Relaxed crystal structures

Zn2InO4 (Fd-3m), relaxed in r2SCAN:
{"group": "Fd-3m", "origin": 2, "cell": {"a": 8.668}, "sites": [["Zn", "16c", 0, 0, 0], ["In", "8b", 0.375, 0.375, 0.375], ["O", "32e", 0.2379, 0.2379, 0.2379]]}

Zn2InO4 (P2/m), relaxed in r2SCAN:
{"group": "P2/m", "cell": {"a": 5.781, "b": 3.345, "c": 8.809, "beta": 97.44}, "sites": [["In", "1a", 0, 0, 0], ["In", "1e", 0.5, 0.5, 0], ["Zn", "2m", 0.7626, 0, 0.3748], ["Zn", "2n", 0.2141, 0.5, 0.3208], ["O", "2m", 0.6858, 0, 0.1399], ["O", "2n", 0.1926, 0.5, 0.1039], ["O", "2m", 0.1076, 0, 0.3847], ["O", "2n", 0.545, 0.5, 0.4221]]}

Zn2InO4 (P2/m), relaxed in r2SCAN:
{"group": "P2/m", "cell": {"a": 5.735, "b": 3.329, "c": 38.614, "beta": 95.61}, "sites": [["In", "2m", 0.2, 0, 0.0353], ["In", "2m", 1.0135, 0, 0.2537], ["In", "2n", 0.5149, 0.5, 0.2542], ["In", "2m", 1.1109, 0, 0.4036], ["Zn", "2n", 0.7175, 0.5, 0.0434], ["Zn", "2m", 0.9198, 0, 0.11], ["Zn", "2n", 0.4169, 0.5, 0.1077], ["Zn", "2m", 0.2972, 0, 0.1753], ["Zn", "2n", 0.7934, 0.5, 0.1752], ["Zn", "2m", 0.7284, 0, 0.333], ["Zn", "2n", 0.2378, 0.5, 0.3322], ["Zn", "2n", 0.6157, 0.5, 0.401], ["O", "2m", 0.8411, 0, 0.0255], ["O", "2n", 0.3886, 0.5, 0.0322], ["O", "2m", 0.236, 0, 0.0921], ["O", "2n", 0.7479, 0.5, 0.0947], ["O", "2m", 0.9524, 0, 0.1608], ["O", "2n", 0.4497, 0.5, 0.1591], ["O", "2m", 0.3306, 0, 0.2261], ["O", "2n", 0.8283, 0.5, 0.2261], ["O", "2m", 0.6999, 0, 0.2819], ["O", "2n", 0.198, 0.5, 0.2815], ["O", "2m", 1.0787, 0, 0.348], ["O", "2n", 0.5766, 0.5, 0.348], ["O", "2m", 0.7719, 0, 0.413], ["O", "2n", 0.302, 0.5, 0.416], ["O", "2n", 0.9859, 0.5, 0.4843], ["O", "2m", 0.4931, 0, 0.4843]]}

Zn2InO4 (P2/m), relaxed in r2SCAN:
{"group": "P2/m", "cell": {"a": 5.848, "b": 3.364, "c": 27.045, "beta": 90.12}, "sites": [["In", "1a", 0, 0, 0], ["In", "1e", 0.5, 0.5, 0], ["In", "2m", -0.0012, 0, 0.2131], ["In", "2m", 0.6503, 0, 0.3118], ["Zn", "2m", 0.6667, 0, 0.1099], ["Zn", "2n", 0.1683, 0.5, 0.1118], ["Zn", "2n", 0.5062, 0.5, 0.2035], ["Zn", "2n", 0.1412, 0.5, 0.3213], ["Zn", "2m", -0.0139, 0, 0.4148], ["Zn", "2n", 0.4845, 0.5, 0.4117], ["O", "2m", 0.6681, 0, 0.038], ["O", "2n", 0.166, 0.5, 0.0394], ["O", "2m", -0.0042, 0, 0.1331], ["O", "2n", 0.5046, 0.5, 0.1304], ["O", "2m", 0.6492, 0, 0.2266], ["O", "2n", 0.187, 0.5, 0.2184], ["O", "2m", -0.0008, 0, 0.2987], ["O", "2n", 0.4621, 0.5, 0.3089], ["O", "2m", 0.6533, 0, 0.3921], ["O", "2n", 0.1433, 0.5, 0.3949], ["O", "2m", 0.909, 0, 0.4856], ["O", "2n", 0.4151, 0.5, 0.4841]]}

Zn2InO4 (P-1), relaxed in r2SCAN:
{"group": "P-1", "cell": {"a": 3.327, "b": 5.737, "c": 38.402, "alpha": 92.28, "beta": 90.13, "gamma": 90.02}, "sites": [["Zn", "2i", 0.0012, 0.2007, 0.0435], ["Zn", "2i", 0.0028, 0.8748, 0.1078], ["Zn", "2i", 0.0045, 0.2245, 0.1756], ["Zn", "2i", 0.0063, 0.9106, 0.2426], ["Zn", "2i", 0.0105, 0.6232, 0.4017], ["Zn", "2i", 0.4937, 0.589, 0.7583], ["Zn", "2i", 0.4955, 0.2708, 0.8244], ["Zn", "2i", 0.4971, 0.623, 0.8898], ["In", "2i", 0.0084, 0.267, 0.3203], ["In", "2i", 0.4894, 0.8825, 0.5955], ["In", "2i", 0.4915, 0.2374, 0.6784], ["In", "2i", 0.4991, 0.3138, 0.9647], ["O", "2i", 0.0009, 0.8763, 0.0323], ["O", "2i", 0.0024, 0.2109, 0.0949], ["O", "2i", 0.0042, 0.8876, 0.1593], ["O", "2i", 0.0058, 0.2393, 0.2268], ["O", "2i", 0.0077, 0.9243, 0.2936], ["O", "2i", 0.0091, 0.6033, 0.3488], ["O", "2i", 0.011, 0.3041, 0.4168], ["O", "2i", 0.022, 0.9696, 0.4849], ["O", "2i", 0.4589, 0.526, 0.5149], ["O", "2i", 0.4891, 0.2251, 0.5862], ["O", "2i", 0.4909, 0.8917, 0.651], ["O", "2i", 0.4923, 0.5764, 0.7074], ["O", "2i", 0.4942, 0.2579, 0.7732], ["O", "2i", 0.4957, 0.6103, 0.8389], ["O", "2i", 0.4977, 0.3003, 0.9077], ["O", "2i", 0.4992, 0.6688, 0.9744]]}

Zn2InO4 (P-1), relaxed in r2SCAN:
{"group": "P-1", "cell": {"a": 11.336, "b": 3.333, "c": 19.305, "alpha": 89.82, "beta": 94.61, "gamma": 89.97}, "sites": [["In", "1b", 0, 0, 0.5], ["In", "1f", 0.5, 0, 0.5], ["In", "2i", 0.2493, 0.4994, 0.5013], ["In", "2i", 0.1248, 0.0015, 0.0597], ["In", "2i", 0.46, 0.0016, 0.2017], ["Zn", "2i", 0.8568, 0.4986, 0.0735], ["Zn", "2i", 0.9572, 0.0027, 0.2019], ["Zn", "2i", 0.2005, 0.502, 0.2102], ["Zn", "2i", 0.7135, 0.5136, 0.2105], ["Zn", "2i", 0.1411, 0.0017, 0.3429], ["Zn", "2i", 0.391, 0.5015, 0.3437], ["Zn", "2i", 0.6475, 0.006, 0.3425], ["Zn", "2i", 0.8971, 0.5025, 0.3403], ["O", "2i", 0.941, -0.0011, 0.0597], ["O", "2i", 0.2084, 0.5022, 0.0266], ["O", "2i", 0.1253, 0.0031, 0.1729], ["O", "2i", 0.87, 0.5034, 0.1754], ["O", "2i", 0.3612, 0.5022, 0.1802], ["O", "2i", 0.6331, 0.015, 0.1845], ["O", "2i", 0.9725, 0.0029, 0.3064], ["O", "2i", 0.2193, 0.5022, 0.312], ["O", "2i", 0.4712, 0.0019, 0.3125], ["O", "2i", 0.7241, 0.5064, 0.314], ["O", "2i", 0.1593, 0.0006, 0.4445], ["O", "2i", 0.4086, 0.5007, 0.4445], ["O", "2i", 0.659, 0.0019, 0.4443], ["O", "2i", 0.9109, 0.5011, 0.4429], ["O", "2i", 0.4135, 0.2471, 0.9612], ["O", "2i", 0.5108, 0.2525, 0.9403]]}

Zn2InO4 (P-1), relaxed in r2SCAN+rVV10:
{"group": "P-1", "cell": {"a": 3.318, "b": 5.726, "c": 37.593, "alpha": 92.38, "beta": 90.5, "gamma": 90.06}, "sites": [["Zn", "2i", 0.0044, 0.3226, 0.0441], ["Zn", "2i", 0.011, 0.6836, 0.1096], ["Zn", "2i", 0.0181, 0.3706, 0.1784], ["Zn", "2i", 0.0346, 0.0736, 0.3386], ["Zn", "2i", 0.0413, 0.7599, 0.4087], ["Zn", "2i", 0.4656, 0.4165, 0.6606], ["Zn", "2i", 0.4819, 0.1334, 0.8215], ["Zn", "2i", 0.4888, 0.8171, 0.888], ["In", "2i", 0.0264, 0.7231, 0.259], ["In", "2i", 0.4577, 0.732, 0.5886], ["In", "2i", 0.4736, 0.7761, 0.7415], ["In", "2i", 0.4962, 0.1671, 0.9641], ["O", "2i", 0.0031, 0.6406, 0.0326], ["O", "2i", 0.0099, 0.3407, 0.0965], ["O", "2i", 0.014, 0.4278, 0.4879], ["O", "2i", 0.0162, 0.6988, 0.162], ["O", "2i", 0.0236, 0.3835, 0.2303], ["O", "2i", 0.0292, 0.0656, 0.287], ["O", "2i", 0.0362, 0.7495, 0.3547], ["O", "2i", 0.0431, 0.0871, 0.4238], ["O", "2i", 0.4579, 0.3844, 0.5787], ["O", "2i", 0.4602, 0.055, 0.5136], ["O", "2i", 0.4635, 0.7521, 0.6453], ["O", "2i", 0.4708, 0.4361, 0.7127], ["O", "2i", 0.4764, 0.1189, 0.7696], ["O", "2i", 0.4836, 0.8023, 0.8362], ["O", "2i", 0.4903, 0.1497, 0.9062], ["O", "2i", 0.4978, 0.8172, 0.9741]]}

Zn2InO4 (P-1), relaxed in r2SCAN+rVV10:
{"group": "P-1", "cell": {"a": 11.285, "b": 3.323, "c": 19.201, "alpha": 89.73, "beta": 94.75, "gamma": 89.95}, "sites": [["In", "1b", 0, 0, 0.5], ["In", "1f", 0.5, 0, 0.5], ["In", "2i", 0.2495, 0.4992, 0.5014], ["In", "2i", 0.1251, 0.0016, 0.0596], ["In", "2i", 0.4584, 0.0039, 0.1997], ["Zn", "2i", 0.8541, 0.4981, 0.0731], ["Zn", "2i", 0.9562, 0.0036, 0.2012], ["Zn", "2i", 0.1992, 0.5034, 0.21], ["Zn", "2i", 0.7118, 0.5187, 0.2094], ["Zn", "2i", 0.1404, 0.0026, 0.3427], ["Zn", "2i", 0.3908, 0.5027, 0.343], ["Zn", "2i", 0.6463, 0.0083, 0.3417], ["Zn", "2i", 0.8962, 0.5033, 0.3397], ["O", "2i", 0.9403, -0.0015, 0.0595], ["O", "2i", 0.211, 0.5024, 0.0271], ["O", "2i", 0.1242, 0.0048, 0.1728], ["O", "2i", 0.8688, 0.5046, 0.1751], ["O", "2i", 0.3587, 0.5048, 0.1781], ["O", "2i", 0.6319, 0.0205, 0.1822], ["O", "2i", 0.9715, 0.0041, 0.306], ["O", "2i", 0.2187, 0.5032, 0.312], ["O", "2i", 0.4702, 0.0034, 0.3111], ["O", "2i", 0.7228, 0.5088, 0.3132], ["O", "2i", 0.1593, 0.001, 0.4445], ["O", "2i", 0.4086, 0.5012, 0.4441], ["O", "2i", 0.6585, 0.0026, 0.4438], ["O", "2i", 0.9108, 0.5015, 0.4425], ["O", "2i", 0.4139, 0.2485, 0.9617], ["O", "2i", 0.5119, 0.2545, 0.941]]}

Zn2InO4 (C2/m), relaxed in r2SCAN:
{"group": "C2/m", "cell": {"a": 5.792, "b": 10.059, "c": 26.839, "beta": 96.26}, "sites": [["Zn", "4i", 0.2072, 0, 0.4334], ["Zn", "4i", 0.1761, 0, 0.6897], ["Zn", "4i", 0.277, 0, 0.8873], ["Zn", "8j", 0.1058, 0.3339, 0.2071], ["Zn", "8j", 0.1734, 0.3323, 0.6919], ["Zn", "8j", 0.2245, 0.1672, 0.1129], ["In", "2a", 0, 0, 0], ["In", "4g", 0, 0.3333, 0], ["In", "4i", 0.1096, 0, 0.2178], ["In", "8j", 0.208, 0.3316, 0.4075], ["O", "4i", 0.0697, 0, 0.1372], ["O", "4i", 0.1549, 0, 0.3004], ["O", "4i", 0.1013, 0, 0.6023], ["O", "4i", 0.243, 0, 0.7701], ["O", "4i", 0.3124, 0, 0.9605], ["O", "4i", 0.3899, 0, 0.5041], ["O", "8j", 0.0054, 0.1693, 0.4755], ["O", "8j", 0.068, 0.3335, 0.1329], ["O", "8j", 0.1657, 0.3313, 0.3248], ["O", "8j", 0.1861, 0.1662, 0.0396], ["O", "8j", 0.1424, 0.3523, 0.5971], ["O", "8j", 0.2047, 0.3206, 0.7711]]}
